Relaxed surfaces of MoTaO4 (I41md)

Miller indices refer to the conventional cell with roughly a = 6.7 Å, c = 6.2 Å. A slab's termination, or an adsorbate's site, needn't be the most stable one. Unless it was free, the lattice is the bulk crystal's, which may come from another functional.

A (100) slab with CO added as an adsorbate (1 C, 6 Mo, 25 O and 6 Ta atoms, net moment 2 μB), relaxed in r2SCAN with the first 22 atoms held:
38
Lattice="6.2267 0 0 0 6.7603 0 0 0 24.3512" pbc="T T F"
O 1.603 0 6.33
O 4.621 0 6.253
Ta 3.157 0 7.382
O 3.21 2.088 7.412
O 6.069 2.106 7.362
O 3.21 4.672 7.412
O 6.069 4.654 7.362
Mo 6.204 0 7.481
Mo 1.513 3.38 7.46
Ta 4.67 3.38 7.813
O 4.587 0 8.839
O 1.586 0 8.911
O 1.549 3.38 9.418
O 4.748 3.38 9.655
Ta 1.625 0 10.926
Mo 4.68 0 10.926
O 3.039 1.322 10.926
O 0.097 1.39 10.926
Ta 0.285 3.38 10.926
Mo 2.964 3.38 10.926
O 0.097 5.37 10.926
O 3.039 5.438 10.926
O 4.747 3.381 12.176
O 1.534 3.38 12.444
O 1.583 0.002 12.934
O 4.581 0.004 13.003
Ta 4.669 3.384 14.012
Mo 6.203 0.004 14.35
O 3.212 2.09 14.407
O 6.069 2.102 14.447
O 3.212 4.676 14.402
O 6.07 4.666 14.441
Ta 3.154 0.004 14.46
Mo 1.517 3.385 14.493
O 1.597 0.002 15.511
O 4.618 0.001 15.588
C 1.525 3.399 16.577
O 1.526 3.417 17.713

A (100) slab with H2O added as an adsorbate (2 H, 6 Mo, 25 O and 6 Ta atoms, net moment 2 μB), relaxed in r2SCAN with the first 22 atoms held:
39
Lattice="6.2267 0 0 0 6.7603 0 0 0 24.3512" pbc="T T F"
O 1.603 0 6.33
O 4.621 0 6.253
Ta 3.157 0 7.382
O 3.21 2.088 7.412
O 6.069 2.106 7.362
O 3.21 4.672 7.412
O 6.069 4.654 7.362
Mo 6.204 0 7.481
Mo 1.513 3.38 7.46
Ta 4.67 3.38 7.813
O 4.587 0 8.839
O 1.586 0 8.911
O 1.549 3.38 9.418
O 4.748 3.38 9.655
Ta 1.625 0 10.926
Mo 4.68 0 10.926
O 3.039 1.322 10.926
O 0.097 1.39 10.926
Ta 0.285 3.38 10.926
Mo 2.964 3.38 10.926
O 0.097 5.37 10.926
O 3.039 5.438 10.926
O 4.746 3.357 12.177
O 1.536 3.345 12.429
O 1.597 0.047 12.938
O 4.575 0.093 13.004
Ta 4.671 3.408 14.019
Mo 6.216 0.059 14.333
Mo 1.523 3.49 14.436
O 3.243 4.744 14.364
O 6.042 4.734 14.374
Ta 3.185 0.07 14.473
O 3.196 2.146 14.479
O 6.081 2.178 14.536
O 4.625 0.041 15.619
O 1.631 6.679 15.564
H 1.59 5.169 16.399
O 1.589 4.18 16.551
H 0.828 3.985 17.107

A (100) slab (6 Mo, 24 O and 6 Ta atoms, net moment 2 μB), relaxed in r2SCAN with the first 22 atoms held:
36
Lattice="6.2267 0 0 0 6.7603 0 0 0 24.3512" pbc="T T F"
O 1.603 0 6.33
O 4.621 0 6.253
Ta 3.157 0 7.382
O 3.21 2.088 7.412
O 6.069 2.106 7.362
O 3.21 4.672 7.412
O 6.069 4.654 7.362
Mo 6.204 0 7.481
Mo 1.513 3.38 7.46
Ta 4.67 3.38 7.813
O 4.587 0 8.839
O 1.586 0 8.911
O 1.549 3.38 9.418
O 4.748 3.38 9.655
Ta 1.625 0 10.926
Mo 4.68 0 10.926
O 3.039 1.322 10.926
O 0.097 1.39 10.926
Ta 0.285 3.38 10.926
Mo 2.964 3.38 10.926
O 0.097 5.37 10.926
O 3.039 5.438 10.926
O 4.749 3.381 12.197
O 1.549 3.38 12.433
O 1.585 0.002 12.94
O 4.587 0.002 13.012
Ta 4.67 3.382 14.038
Mo 6.203 0.002 14.373
O 3.209 2.09 14.438
Mo 1.512 3.382 14.392
O 3.21 4.673 14.437
Ta 3.156 0.003 14.468
O 6.068 2.109 14.493
O 6.068 4.657 14.489
O 1.603 0.001 15.522
O 4.62 0.001 15.598
